Relaxed surfaces of SeTe3Ge15P8 (Pm-3n)

Miller indices refer to the conventional cell with roughly a = 10.3 Å. A slab's termination, or an adsorbate's site, needn't be the most stable one. Unless it was free, the lattice is the bulk crystal's, which may come from another functional.

A (100) slab (30 Ge, 16 P, 2 Se and 6 Te atoms), relaxed in r2SCAN+rVV10 with the first 21 atoms held:
54
Lattice="10.2956 0 0 0 10.2956 0 0 0 23.3397" pbc="T T F"
Ge 5.148 0 9.704
Te 0 5.148 9.704
Ge 3.932 5.148 10.284
Ge 6.364 5.148 10.284
P 1.917 1.917 10.36
P 8.378 1.917 10.36
P 1.917 8.378 10.36
P 8.378 8.378 10.36
Ge 3.154 0 11.062
Ge 7.142 0 11.062
Se 0 0 12.278
Te 5.148 2.574 12.278
Ge 1.216 3.154 12.278
Ge 9.08 3.154 12.278
Ge 2.574 5.148 12.278
Ge 7.722 5.148 12.278
Ge 1.216 7.142 12.278
Ge 9.08 7.142 12.278
Te 5.148 7.722 12.278
Ge 3.154 0 13.494
Ge 7.142 0 13.494
Se 5.408 6.691 6.471
Ge 0.397 8.344 6.595
Ge 10.007 2.242 6.704
Ge 7.876 6.72 6.998
Te 2.701 9.838 6.951
Te 7.715 0.079 7.261
Ge 8.613 4.23 7.649
Ge 1.511 6.31 7.632
Ge 1.567 3.849 7.664
Ge 5.525 1.69 7.813
Ge 4.804 8.4 8.073
Ge 10.237 1.24 8.993
Ge 10.253 9.059 8.97
P 3.301 3.15 9.097
P 7.052 3.174 9.098
P 3.163 7.053 9.144
P 6.979 7.159 9.166
P 1.92 1.959 14.173
P 8.374 1.959 14.177
P 1.891 8.286 14.237
P 8.412 8.287 14.236
Ge 3.82 5.117 14.366
Ge 6.476 5.119 14.366
Ge 0.003 0.554 14.758
Ge 5.144 2.372 14.93
Ge 5.149 7.901 14.905
Ge 5.148 10.285 14.879
Te 0 5.331 15.039
P 3.08 3.225 15.629
P 7.21 3.225 15.626
P 3.136 7.015 15.611
P 7.164 7.018 15.607
Ge 0.002 7.96 15.821

A (211) slab (90 Ge, 48 P, 6 Se and 18 Te atoms), relaxed in r2SCAN+rVV10 with the first 64 atoms held:
162
Lattice="14.5601 0 0 0 17.8325 0 0 0 27.129" pbc="T T F"
Ge 3.09 4.825 11.333
Ge 11.47 13.741 11.333
P 7.28 1.107 11.614
Ge 5.46 4.458 11.593
Te 9.1 4.458 11.593
P 7.28 10.023 11.614
Te 5.46 13.374 11.593
Ge 9.1 13.374 11.593
Ge 8.14 7.797 11.674
Ge 6.42 16.713 11.674
P 2.712 7.051 12.107
P 11.849 7.051 12.107
P 2.712 15.967 12.107
P 11.849 15.967 12.107
Ge 1.37 3.421 12.326
Ge 13.19 12.337 12.326
Ge 9.51 1.119 12.465
Ge 5.05 10.035 12.465
Ge 13.7 8.467 12.621
Ge 0.86 17.383 12.621
Ge 6.42 6.393 12.666
Ge 8.14 15.31 12.666
Ge 12.33 4.825 12.822
Ge 2.23 13.741 12.822
Ge 5.91 2.523 12.961
Ge 8.651 11.439 12.961
P 4.569 7.809 13.18
P 9.992 7.809 13.18
P 4.569 16.725 13.18
P 9.992 16.725 13.18
Ge 0.86 7.063 13.613
Ge 13.7 15.979 13.613
Ge 1.82 1.486 13.694
Te 12.74 1.486 13.694
P 0 4.837 13.673
Te 1.82 10.402 13.694
Ge 12.74 10.402 13.694
P 0 13.753 13.673
Ge 4.19 1.119 13.954
Ge 10.37 10.035 13.954
Ge 9.51 2.523 14.45
Ge 5.05 11.439 14.45
Se 7.28 0 14.745
P 7.28 3.321 14.745
Te 3.64 4.458 14.745
Ge 10.92 4.458 14.745
P 7.28 5.595 14.745
Se 7.28 8.916 14.745
P 7.28 12.237 14.745
Ge 3.64 13.374 14.745
Te 10.92 13.374 14.745
P 7.28 14.511 14.745
Ge 9.51 6.393 15.04
Ge 5.05 15.31 15.04
Ge 4.19 7.797 15.536
Ge 10.37 16.713 15.536
P 0 4.079 15.817
Ge 1.82 7.43 15.796
Te 12.74 7.43 15.796
P 0 12.995 15.817
Te 1.82 16.346 15.796
Ge 12.74 16.346 15.796
Ge 0.86 1.853 15.877
Ge 13.7 10.769 15.877
Ge 1.59 1.361 6.912
Ge 12.97 10.278 6.912
Ge 13.544 4.817 7.189
Ge 1.016 13.734 7.189
P 4.355 4.235 7.694
P 10.205 13.151 7.694
P 10.072 4.039 7.759
P 4.489 12.956 7.759
Ge 3.791 1.979 7.893
Ge 10.77 10.895 7.893
Ge 2.362 7.121 7.976
Ge 12.198 16.037 7.976
Ge 9.443 1.6 8.291
Ge 0.781 3.343 8.342
Ge 5.117 10.516 8.291
Ge 13.779 12.259 8.342
P 0.007 6.628 8.389
P 14.553 15.544 8.389
Ge 5.727 0.714 8.641
Ge 8.834 9.63 8.641
Ge 13.2 8.522 8.739
Ge 1.36 17.438 8.739
P 11.817 4.752 8.93
P 2.643 4.897 8.93
P 2.743 13.668 8.93
P 11.917 13.813 8.93
Ge 8.471 4.986 9.114
Ge 6.089 13.902 9.114
Ge 6.026 4.837 9.253
Ge 8.534 13.753 9.253
Ge 9.009 7.337 9.448
Te 5.472 7.41 9.399
Ge 5.551 16.253 9.448
Te 9.088 16.326 9.399
P 7.381 2.016 9.601
P 7.18 10.932 9.601
Ge 11.436 7.031 9.749
Ge 3.124 15.947 9.749
Ge 2.323 8.393 10.174
Ge 12.237 17.309 10.174
Ge 10.785 1.449 10.394
Ge 3.776 10.365 10.394
Te 3.803 1.456 10.508
P 14.545 2.597 10.505
Te 10.758 10.372 10.508
P 0.015 11.513 10.505
P 14.534 0.359 10.558
Se 14.516 5.973 10.553
P 0.026 9.275 10.558
Se 0.044 14.89 10.553
Ge 12.264 3.343 10.843
Ge 2.296 12.259 10.843
P 4.669 1.111 16.264
P 10.099 1.137 16.265
P 9.891 10.027 16.264
P 4.461 10.054 16.265
Ge 12.348 3.867 16.611
Ge 2.212 12.783 16.611
Ge 5.872 6.338 16.708
Ge 8.688 15.254 16.708
Ge 13.63 0.484 16.958
Ge 7.84 0.842 16.962
Ge 6.318 2.851 16.972
Ge 0.93 9.401 16.958
Ge 6.72 9.758 16.962
Ge 8.242 11.767 16.972
Ge 9.318 7.78 17.058
Ge 5.242 16.696 17.058
P 2.801 1.79 17.239
P 11.759 10.706 17.239
P 11.728 1.83 17.641
P 2.833 10.746 17.641
Ge 1.682 5.881 17.69
Ge 12.879 14.797 17.69
Ge 12.671 5.947 17.891
Ge 1.889 14.863 17.891
P 7.196 7.805 18.097
P 7.364 16.722 18.097
Ge 3.027 3.898 18.316
Ge 11.534 12.814 18.316
Te 9.019 4.56 18.458
Te 5.541 13.476 18.458
Ge 5.283 5.029 18.813
Ge 10.532 6.588 18.77
Ge 9.277 13.945 18.813
Ge 4.028 15.504 18.77
Te 3.623 7.263 19.011
Te 10.937 16.179 19.011
P 0.153 8.673 19.12
P 14.407 17.589 19.12
Ge 1.987 0.724 19.232
P 14.512 6.456 19.207
Ge 12.573 9.641 19.232
P 0.048 15.372 19.207
Se 1.624 2.917 20.089
Se 12.936 11.833 20.089
Te 10.789 8.399 20.648
Te 3.771 17.315 20.648

A (221) slab (90 Ge, 48 P, 6 Se and 18 Te atoms), relaxed in r2SCAN+rVV10 with the first 65 atoms held:
162
Lattice="14.5601 0 0 7.2801 21.8402 0 0 0 25.6509" pbc="T T F"
Ge 3.64 3.64 10.781
Te 10.92 3.64 10.781
Ge 12.33 21.437 10.847
P 9.992 15.179 11
P 19.129 15.179 11
Ge 8.651 6.25 11.12
Ge 11.47 11.677 11.215
P 7.28 2.712 11.437
P 7.28 8.184 11.402
Ge 8.14 13.727 11.398
Ge 15.42 19.153 11.493
Te 1.82 0.607 11.639
Ge 12.74 0.607 11.639
Ge 16.79 10.244 11.62
Te 5.46 11.527 11.639
Ge 9.1 11.527 11.639
Se 7.28 16.987 11.639
Ge 5.05 1.89 11.657
P 14.56 9.422 11.84
Ge 13.7 14.82 11.785
P 14.56 3.95 11.875
Ge 20.98 20.247 11.879
Ge 10.37 0.457 12.063
Ge 13.19 5.883 12.157
P 9.992 18.795 12.278
P 19.129 18.795 12.278
Ge 16.79 12.536 12.431
Ge 3.64 8.493 12.497
Te 10.92 8.493 12.497
Ge 2.23 4.45 12.563
P 11.849 20.032 12.715
P 17.272 20.032 12.715
Ge 13.19 11.103 12.836
Ge 10.37 16.53 12.931
P 14.56 13.037 13.118
Ge 13.7 18.58 13.114
Ge 13.7 2.166 13.209
P 14.56 7.565 13.153
Ge 5.05 15.097 13.336
Se 7.28 0 13.355
Te 5.46 5.46 13.355
Ge 9.1 5.46 13.355
Ge 16.79 6.743 13.373
Ge 12.74 16.38 13.355
Te 16.38 16.38 13.355
Ge 8.14 19.674 13.501
Ge 8.14 3.26 13.595
P 7.28 8.803 13.591
P 7.28 14.275 13.556
Ge 11.47 5.31 13.778
Ge 8.651 10.737 13.873
P 4.569 1.808 13.994
P 9.992 1.808 13.994
Ge 19.61 17.39 14.147
Te 10.92 13.347 14.213
Ge 18.2 13.347 14.213
Ge 5.05 9.304 14.279
P 2.712 3.046 14.431
P 11.849 3.046 14.431
Ge 8.651 15.957 14.552
Ge 11.47 21.383 14.647
Ge 0.86 1.593 14.83
P 7.28 17.891 14.834
Ge 8.14 7.02 14.925
P 7.28 12.418 14.869
P 11.436 4.402 6.744
Te 7.401 2.007 6.946
P 9.748 5.588 7.301
Se 5.729 5.618 7.488
Ge 6.393 12.674 7.605
Ge 7.781 4.398 7.906
P 7.278 16.062 8.21
P 7.235 21.309 8.24
Ge 9.5 1.286 8.317
Te 8.981 12.793 8.265
Ge 11.403 2.814 8.381
Ge 14.532 5.389 8.379
Ge 17.323 12.557 8.531
Te 18.071 20.842 8.487
P 9.985 9.166 8.625
Ge 11.574 20.141 8.734
P 4.403 9.155 8.762
Ge 2.167 0.154 8.88
Se 14.877 13.071 8.88
Ge 12.766 0.803 9.147
P 11.793 10.422 9.185
Ge 6.049 10.78 9.205
Ge 10.257 6.823 9.297
P 17.073 10.226 9.287
Ge 15.473 17.701 9.323
Ge 6.097 17.637 9.517
Ge 1.887 2.467 9.566
Ge 6.492 14.215 9.573
Ge 8.894 16.73 9.704
Te 12.728 17.706 9.689
P 7.297 19.714 9.737
P 14.336 3.367 9.784
Ge 5.072 5.431 9.812
Ge 12.677 6.383 9.782
Ge 9.645 19.047 9.93
Te 16.32 6.601 10.013
Ge 8.244 9.941 9.99
Ge 15.405 15.147 10.036
P 14.529 20.899 10.149
P 7.262 4.539 10.228
P 11.849 13.974 10.4
Ge 18.292 17.422 10.377
Ge 8.559 0.937 10.505
Ge 12.685 8.724 10.471
Ge 4.989 7.791 10.604
P 17.361 13.91 10.602
Se 14.48 4.947 14.981
Ge 12.575 10.312 15.009
Ge 5.129 11.589 15.141
Ge 16.776 19.878 15.076
Ge 13.576 8.126 15.199
Ge 9.087 21.215 15.167
Ge 6.402 2.769 15.317
P 14.647 13.602 15.298
P 14.495 19.057 15.33
Te 19.992 21.177 15.26
P 7.202 0.57 15.566
P 2.716 6.749 15.719
P 11.737 6.722 15.657
Ge 10.276 10.137 15.735
Ge 13.211 15.706 15.664
Ge 5.991 6.15 15.818
Ge 9.553 0.453 15.949
Ge 16.595 16.227 15.943
Ge 18.208 18.082 16.022
P 4.514 7.962 16.228
Te 11.002 18.046 16.202
P 9.919 7.813 16.373
Ge 16.866 13.751 16.362
Ge 3.13 4.367 16.464
Ge 13.741 11.745 16.548
Ge 11.383 14.303 16.568
Ge 12.942 20.827 16.614
Te 9.123 4.076 16.693
P 14.628 17.286 16.695
Ge 12.298 2.863 16.8
Ge 13.102 5.205 16.934
Ge 15.349 7.711 16.86
Te 5.809 15.127 16.913
Ge 9.552 15.965 16.862
P 7.514 18.538 16.923
P 14.657 2.235 17.023
Ge 5.581 4.124 17.28
Ge 7.48 12.937 17.268
Ge 19.929 19.344 17.28
Te 15.876 10.315 17.4
Se 5.718 11.179 17.414
Te 3.752 1.077 17.649
Ge 9.158 20.902 17.623
P 10.258 11.22 17.803
Ge 10.222 1.957 17.961
P 11.966 12.53 18.012
Ge 19.735 21.717 17.982
Ge 1.432 3.913 18.304
Ge 7.574 16.576 18.343
P 14.69 0.549 18.425
P 14.613 6.068 18.454

A (211) slab (90 Ge, 48 P, 6 Se and 18 Te atoms), relaxed in r2SCAN+rVV10 with the first 62 atoms held:
162
Lattice="14.5601 0 0 0 17.8325 0 0 0 26.8694" pbc="T T F"
Ge 3.09 4.825 11.333
Ge 11.47 13.741 11.333
P 7.28 1.107 11.614
Ge 5.46 4.458 11.593
Te 9.1 4.458 11.593
P 7.28 10.023 11.614
Te 5.46 13.374 11.593
Ge 9.1 13.374 11.593
Ge 8.14 7.797 11.674
Ge 6.42 16.713 11.674
P 2.712 7.051 12.107
P 11.849 7.051 12.107
P 2.712 15.967 12.107
P 11.849 15.967 12.107
Ge 1.37 3.421 12.326
Ge 13.19 12.337 12.326
Ge 9.51 1.119 12.465
Ge 5.05 10.035 12.465
Ge 13.7 8.467 12.621
Ge 0.86 17.383 12.621
Ge 6.42 6.393 12.666
Ge 8.14 15.31 12.666
Ge 12.33 4.825 12.822
Ge 2.23 13.741 12.822
Ge 5.91 2.523 12.961
Ge 8.651 11.439 12.961
P 4.569 7.809 13.18
P 9.992 7.809 13.18
P 4.569 16.725 13.18
P 9.992 16.725 13.18
Ge 0.86 7.063 13.613
Ge 13.7 15.979 13.613
Ge 1.82 1.486 13.694
Te 12.74 1.486 13.694
P 0 4.837 13.673
Te 1.82 10.402 13.694
Ge 12.74 10.402 13.694
P 0 13.753 13.673
Ge 4.19 1.119 13.954
Ge 10.37 10.035 13.954
Ge 9.51 2.523 14.45
Ge 5.05 11.439 14.45
Se 7.28 0 14.745
P 7.28 3.321 14.745
Te 3.64 4.458 14.745
Ge 10.92 4.458 14.745
P 7.28 5.595 14.745
Se 7.28 8.916 14.745
P 7.28 12.237 14.745
Ge 3.64 13.374 14.745
Te 10.92 13.374 14.745
P 7.28 14.511 14.745
Ge 9.51 6.393 15.04
Ge 5.05 15.31 15.04
Ge 4.19 7.797 15.536
Ge 10.37 16.713 15.536
P 0 4.079 15.817
Ge 1.82 7.43 15.796
Te 12.74 7.43 15.796
P 0 12.995 15.817
Te 1.82 16.346 15.796
Ge 12.74 16.346 15.796
Ge 1.113 1.438 6.775
Ge 13.025 10.411 6.856
Te 2.216 9.887 7.006
Te 13.007 1.398 7.238
P 0.013 7.075 7.159
P 0.106 16.027 7.156
P 4.325 13.111 7.726
Ge 12.336 16.515 7.662
P 4.527 3.835 7.845
P 10.042 3.857 7.752
Ge 10.774 10.931 7.834
P 10.031 13.14 7.827
Ge 2.254 7.427 8.081
Ge 4.57 10.685 8.096
Te 8.769 17.031 8.183
Ge 14.076 5.156 8.36
Ge 0.535 14.171 8.398
Ge 1.018 3.228 8.481
Ge 13.304 8.515 8.542
Ge 13.557 12.259 8.492
Ge 5.251 1.433 8.581
Ge 8.937 9.539 8.607
Ge 1.339 17.475 8.557
Ge 9.346 1.656 8.827
P 2.839 4.716 8.927
P 11.783 4.717 8.99
P 11.804 13.887 8.954
Ge 8.444 4.944 9.113
Te 5.405 7.54 9.143
P 2.771 13.856 9.093
Ge 6.023 14.029 9.109
Ge 5.977 5.001 9.228
Ge 5.837 16.525 9.22
Ge 8.218 12.907 9.369
Ge 9.066 7.282 9.458
P 7.169 10.748 9.506
P 7.221 2.199 9.734
Ge 11.504 7.068 9.728
Ge 3.266 16.26 9.748
Ge 12.412 17.258 10.1
Ge 2.199 8.495 10.283
Ge 3.724 10.41 10.424
P 0.037 0.307 10.506
P 14.509 9.257 10.516
Te 10.815 10.303 10.476
P 14.548 11.493 10.543
Ge 10.995 1.376 10.575
P 0.022 2.547 10.552
Se 14.494 5.936 10.586
Se -0.001 14.871 10.637
Te 3.678 1.383 10.66
Ge 12.337 3.342 10.889
Ge 2.277 12.305 10.866
Ge 0.872 1.887 15.846
Ge 13.857 10.717 15.811
P 10.065 1.137 16.298
P 4.581 1.199 16.33
P 10.021 9.93 16.268
P 4.497 10.047 16.278
Ge 8.715 15.208 16.615
Ge 13.706 0.476 16.731
Ge 12.314 4.064 16.723
Ge 5.911 6.392 16.698
Ge 2.253 12.889 16.697
Ge 8.35 11.601 16.802
P 7.282 17.094 16.87
Ge 1.004 9.368 17.037
Ge 6.761 9.704 16.966
Ge 4.92 16.788 17.03
P 11.856 10.762 17.153
P 2.683 1.795 17.322
Ge 3.256 4.089 17.322
Ge 1.34 5.593 17.311
Ge 9.407 7.52 17.303
Ge 13.174 14.377 17.268
P 11.892 1.825 17.414
Ge 7.001 3.204 17.471
P 2.871 10.766 17.642
Te 9.189 4.585 17.956
Te 5.649 13.474 17.984
Ge 2.157 15.004 18.02
Ge 8.476 0.935 18.087
Ge 12.509 6.162 18.075
P 7.2 7.775 18.14
Ge 11.467 12.778 18.4
Ge 8.533 13.507 18.495
Ge 5.138 4.993 18.64
P 14.367 17.493 18.848
Te 3.709 7.276 18.876
Ge 12.451 9.411 19.023
P 0.018 15.277 19.032
P 0.038 6.378 19.096
P 0.175 8.615 19.108
Se 14.507 2.821 19.199
Ge 4.388 15.564 19.171
Te 10.105 16.98 19.171
Ge 10.804 7.424 19.419
Ge 1.645 1.109 19.59
Ge 12.497 1.118 19.781
Se 12.795 11.553 20.113

A (211) slab (90 Ge, 48 P, 6 Se and 18 Te atoms), relaxed in r2SCAN+rVV10 with the first 62 atoms held:
162
Lattice="14.5601 0 0 0 17.8325 0 0 0 26.8694" pbc="T T F"
Ge 3.09 4.825 11.333
Ge 11.47 13.741 11.333
P 7.28 1.107 11.614
Ge 5.46 4.458 11.593
Te 9.1 4.458 11.593
P 7.28 10.023 11.614
Te 5.46 13.374 11.593
Ge 9.1 13.374 11.593
Ge 8.14 7.797 11.674
Ge 6.42 16.713 11.674
P 2.712 7.051 12.107
P 11.849 7.051 12.107
P 2.712 15.967 12.107
P 11.849 15.967 12.107
Ge 1.37 3.421 12.326
Ge 13.19 12.337 12.326
Ge 9.51 1.119 12.465
Ge 5.05 10.035 12.465
Ge 13.7 8.467 12.621
Ge 0.86 17.383 12.621
Ge 6.42 6.393 12.666
Ge 8.14 15.31 12.666
Ge 12.33 4.825 12.822
Ge 2.23 13.741 12.822
Ge 5.91 2.523 12.961
Ge 8.651 11.439 12.961
P 4.569 7.809 13.18
P 9.992 7.809 13.18
P 4.569 16.725 13.18
P 9.992 16.725 13.18
Ge 0.86 7.063 13.613
Ge 13.7 15.979 13.613
Ge 1.82 1.486 13.694
Te 12.74 1.486 13.694
P 0 4.837 13.673
Te 1.82 10.402 13.694
Ge 12.74 10.402 13.694
P 0 13.753 13.673
Ge 4.19 1.119 13.954
Ge 10.37 10.035 13.954
Ge 9.51 2.523 14.45
Ge 5.05 11.439 14.45
Se 7.28 0 14.745
P 7.28 3.321 14.745
Te 3.64 4.458 14.745
Ge 10.92 4.458 14.745
P 7.28 5.595 14.745
Se 7.28 8.916 14.745
P 7.28 12.237 14.745
Ge 3.64 13.374 14.745
Te 10.92 13.374 14.745
P 7.28 14.511 14.745
Ge 9.51 6.393 15.04
Ge 5.05 15.31 15.04
Ge 4.19 7.797 15.536
Ge 10.37 16.713 15.536
P 0 4.079 15.817
Ge 1.82 7.43 15.796
Te 12.74 7.43 15.796
P 0 12.995 15.817
Te 1.82 16.346 15.796
Ge 12.74 16.346 15.796
Ge 1.285 1.473 6.804
Te 2.29 9.697 6.914
Ge 12.989 10.419 6.854
Te 13.138 1.524 7.112
P 0.004 16.068 7.122
P 14.54 7.08 7.163
Te 9.87 17.199 7.406
P 4.285 13.092 7.708
P 10.08 3.881 7.75
P 4.513 3.965 7.794
Ge 10.728 10.932 7.821
P 9.998 13.146 7.831
Ge 12.5 16.92 7.945
Ge 4.647 10.642 8.01
Ge 2.138 7.364 8.178
Ge 5.263 1.329 8.334
Ge 14.042 5.16 8.348
Ge 0.452 14.177 8.39
Ge 1.089 3.307 8.47
Ge 13.281 8.534 8.549
Ge 13.493 12.264 8.498
Ge 8.909 9.546 8.632
Ge 1.366 17.488 8.567
Ge 9.522 1.66 8.715
P 2.871 4.851 8.895
P 11.765 13.913 8.949
P 11.776 4.759 8.998
P 2.701 13.816 9.045
Ge 8.435 4.897 9.122
Ge 5.965 14.051 9.103
Ge 5.98 4.977 9.223
Te 5.465 7.527 9.317
Ge 5.637 16.533 9.262
Ge 9.025 7.266 9.448
Ge 8.178 12.932 9.373
P 7.148 10.768 9.525
P 7.304 1.96 9.576
Ge 11.471 7.117 9.735
Ge 3.208 16.133 9.751
Ge 2.215 8.527 10.315
Ge 12.473 17.406 10.326
Ge 3.772 10.42 10.368
P 0.109 0.369 10.522
Te 3.731 1.41 10.521
P 0.055 2.605 10.527
P 14.509 9.264 10.513
Te 10.812 10.313 10.472
P 14.536 11.5 10.532
Ge 10.993 1.465 10.618
Se 14.489 5.927 10.574
Se 14.521 14.919 10.606
Ge 12.366 3.4 10.87
Ge 2.272 12.279 10.865
Ge 0.865 1.891 15.843
Ge 13.856 10.715 15.811
P 10.068 1.136 16.294
P 4.582 1.202 16.321
P 10.024 9.913 16.267
P 4.501 10.047 16.28
Ge 8.714 15.195 16.607
Ge 13.713 0.47 16.738
Ge 12.319 4.066 16.72
Ge 5.902 6.386 16.699
Ge 2.258 12.89 16.701
Ge 8.363 11.592 16.795
P 7.283 17.088 16.87
Ge 1.002 9.366 17.041
Ge 6.767 9.701 16.966
Ge 4.915 16.789 17.025
P 11.852 10.761 17.146
P 2.681 1.79 17.314
Ge 3.257 4.083 17.324
Ge 1.364 5.618 17.342
Ge 9.384 7.448 17.339
Ge 13.165 14.375 17.264
P 11.897 1.826 17.405
Ge 6.981 3.202 17.455
P 2.87 10.766 17.644
Te 9.185 4.571 17.963
Te 5.64 13.483 17.954
Ge 2.144 15.004 18.025
Ge 8.476 0.939 18.078
Ge 12.507 6.165 18.076
P 7.181 7.767 18.147
Ge 11.445 12.778 18.383
Ge 8.573 13.488 18.49
Ge 5.135 4.994 18.652
Te 3.666 7.258 18.873
P 14.356 17.492 18.855
Ge 12.43 9.418 19.023
P 0.005 15.273 19.031
P 0.029 6.39 19.107
P 0.159 8.628 19.112
Se 14.511 2.83 19.166
Ge 4.383 15.558 19.164
Te 10.13 16.994 19.16
Ge 10.807 7.42 19.434
Ge 1.635 1.119 19.586
Ge 12.465 1.114 19.769
Se 12.723 11.557 20.135

A (311) slab (120 Ge, 64 P, 8 Se and 24 Te atoms), relaxed in r2SCAN+rVV10 with the first 77 atoms held:
216
Lattice="14.5601 0 0 7.2801 24.1453 0 0 0 26.5974" pbc="T T F"
Ge 15.42 12.603 11.093
Ge 9.51 17.219 11.059
Se 7.28 19.755 11.208
Ge 6.42 2.762 11.323
Ge 13.19 7.185 11.443
P 4.569 11.793 11.39
P 9.992 11.793 11.39
P 14.56 14.805 11.422
Ge 19.61 22.291 11.357
Ge 5.05 9.476 11.707
Ge 13.7 11.048 11.826
Ge 18.75 18.516 11.793
P 7.28 23.025 11.786
Te 3.64 0 11.984
Ge 10.92 0 11.984
Te 5.46 6.036 11.984
Ge 9.1 6.036 11.984
Te 12.74 18.109 11.984
Ge 16.38 18.109 11.984
Ge 6.42 13.098 12.142
P 14.56 1.12 12.182
Ge 11.47 5.63 12.176
Ge 12.33 14.669 12.262
P 7.28 9.34 12.547
Ge 5.91 16.96 12.526
Ge 12.33 1.854 12.612
P 11.849 12.353 12.578
P 17.272 12.353 12.578
Ge 13.7 21.383 12.645
Se 14.56 4.39 12.76
Ge 2.23 6.926 12.909
Ge 8.14 11.542 12.876
P 9.992 20.573 12.943
P 19.129 20.573 12.943
Ge 15.931 15.965 12.995
P 14.56 23.585 12.974
Ge 3.09 3.15 13.345
P 14.56 7.66 13.338
Ge 9.51 18.256 13.259
Ge 15.42 19.828 13.378
Ge 5.46 2.744 13.536
Te 9.1 2.744 13.536
Ge 3.64 8.78 13.536
Te 10.92 8.78 13.536
Ge 5.46 14.816 13.536
Te 9.1 14.816 13.536
P 14.56 9.9 13.734
Ge 17.65 14.41 13.728
Ge 8.14 21.878 13.695
Ge 16.79 23.449 13.814
Ge 1.37 1.595 14.078
P 7.28 18.12 14.099
P 11.849 21.133 14.13
P 17.272 21.133 14.13
Ge 8.14 6.018 14.197
Ge 16.79 10.634 14.164
Se 14.56 13.17 14.312
Ge 6.42 20.322 14.428
Ge 5.91 0.6 14.547
P 2.712 5.208 14.495
P 11.849 5.208 14.495
P 7.28 8.22 14.526
Ge 12.33 15.706 14.461
Ge 12.33 2.891 14.811
Ge 6.42 4.463 14.93
Ge 11.47 11.931 14.897
P 14.56 16.44 14.891
Te 5.46 11.524 15.089
Ge 9.1 11.524 15.089
Ge 10.92 17.56 15.089
Te 18.2 17.56 15.089
Ge 9.1 23.596 15.089
Te 20.02 23.596 15.089
Ge 13.7 6.513 15.247
P 14.56 18.68 15.286
Ge 11.47 23.19 15.28
Ge 5.05 8.084 15.366
Ge 6.448 15.76 6.713
Ge 13.925 4.438 6.874
Te 11.543 20.975 6.87
P 14.078 20.954 7.034
Ge 8.245 9.225 7.108
Ge 18.723 22.785 7.164
Ge 16.109 10.187 7.445
Ge 10.234 12.406 7.408
Ge 17.954 16.462 7.437
P 14.455 23.118 7.438
Ge 9.254 3.879 7.468
Te 1.87 4.065 7.537
Te 8.964 15.817 7.471
Se 7.366 2.389 7.923
Ge 5.357 4.351 7.887
P 10.39 10.024 7.857
P 5.065 10.289 7.906
P 11.613 18.712 8.037
P 13.719 6.693 8.096
P 7.281 21.475 8.103
Ge 12.438 15.56 8.224
P 17.218 18.601 8.22
Ge 1.671 0.641 8.303
Ge 16.2 14.857 8.26
Ge 14.005 9.128 8.357
Se 7.165 11.028 8.437
Ge 16.587 23.026 8.462
P 7.518 5.425 8.618
Te 11.302 6.483 8.641
Te 12.683 12.848 8.596
Ge 5.594 14.089 8.575
Ge 6.37 17.465 8.617
Te 12.584 0.539 8.707
Ge 16.186 12.392 8.734
Ge 7.842 19.407 8.908
P 7.478 7.707 8.988
Ge 13.587 19.7 9.043
Ge 19.626 21.361 9.028
Ge 4.104 12.089 9.059
Ge 13.657 3.68 9.347
Ge 5.186 8.484 9.418
P 19.043 18.979 9.438
Ge 13.278 23.585 9.402
Ge 3.91 0.738 9.472
Ge 4.379 6.176 9.517
P 14.524 15.931 9.513
Ge 9.55 13.517 9.617
P 10.056 19.058 9.592
Ge 15.42 18.198 9.74
Ge 8.517 22.703 9.713
P 9.995 3.062 9.779
P 4.545 2.988 9.874
Te 16.281 9.155 9.949
P 14.465 5.837 10.024
Te 18.22 15.393 10.042
Ge 9.579 0.748 10.079
Ge 0.923 2.19 10.129
Ge 10.365 9.807 10.134
P 7.3 14.244 10.257
Ge 11.004 15.411 10.307
Ge 12.698 9.316 10.439
Ge 12.723 21.457 10.442
Te 16.326 21.37 10.508
Ge 8.158 4.301 10.621
Ge 2.201 5.903 10.615
P 7.27 16.458 10.625
Ge 10.317 21.182 10.661
P 7.329 0.571 11.027
P 11.843 3.559 10.988
Ge 8.69 8.205 10.964
P 2.672 3.566 11.052
Ge 12.999 10.087 15.56
P 14.597 2.762 15.682
P 9.991 5.719 15.679
P 4.567 5.78 15.666
Ge 6.568 14.861 15.68
Ge 12.338 19.433 15.735
Se 14.543 21.896 15.742
Ge 9.514 0.416 15.986
P 11.804 14 16.037
P 17.258 14.001 16.012
P 7.513 17.017 16.02
Ge 15.499 5.016 16.133
Ge 8.617 9.393 16.174
Ge 16.784 11.635 16.343
Te 9.031 20.297 16.434
Ge 17.603 20.602 16.441
P 7.207 1.068 16.488
Ge 8.239 13.282 16.582
Ge 20.038 20.255 16.675
Ge 11.041 2.17 16.768
P 7.21 3.285 16.841
Te 16.278 8.278 16.864
Ge 15.441 15.417 16.901
Te 3.534 2.533 17.038
Ge 10.301 7.714 16.969
Ge 12.786 7.98 17.035
P 14.58 11.435 16.974
P 4.61 14.542 17.107
Ge 9.539 4.019 17.327
Ge 13.719 13.566 17.338
Ge 10.27 16.765 17.298
Ge 15.813 19.03 17.332
Ge 8.178 23.508 17.336
Ge 20.511 22.507 17.419
Ge 4.316 11.255 17.488
P 10.195 14.384 17.519
P 17.236 22.755 17.521
P 14.573 1.598 17.603
Ge 5.385 9.091 17.615
Ge 18.554 16.786 17.571
Ge 6.111 18.086 17.614
P 11.663 22.819 17.655
Ge 4.329 5.553 18.045
Ge 14.916 22.324 18.081
P 7.495 9.998 18.173
Ge 12.344 19.795 18.21
Te 12.56 5.082 18.26
Se 7.401 6.38 18.271
Te 12.747 17.043 18.317
Ge 2.02 4.58 18.386
P 7.431 12.208 18.504
Ge 9.536 18.866 18.524
Ge 6.139 0.151 18.56
Ge 5.599 3.443 18.666
Ge 16.313 16.96 18.713
Ge 12.366 1.629 18.819
Ge 14.477 8.357 18.908
P 18.897 23.268 18.908
P 9.906 23.39 18.876
Ge 5.144 13.029 19.016
P 14.589 20.204 18.982
Ge 2.03 1.743 19.12
P 9.393 7.216 19.091
P 5.444 7.332 19.135
P 14.676 10.854 19.066
Te 12.609 12.308 19.396
Ge 10.192 4.975 19.558
Se 7.398 18.321 19.588
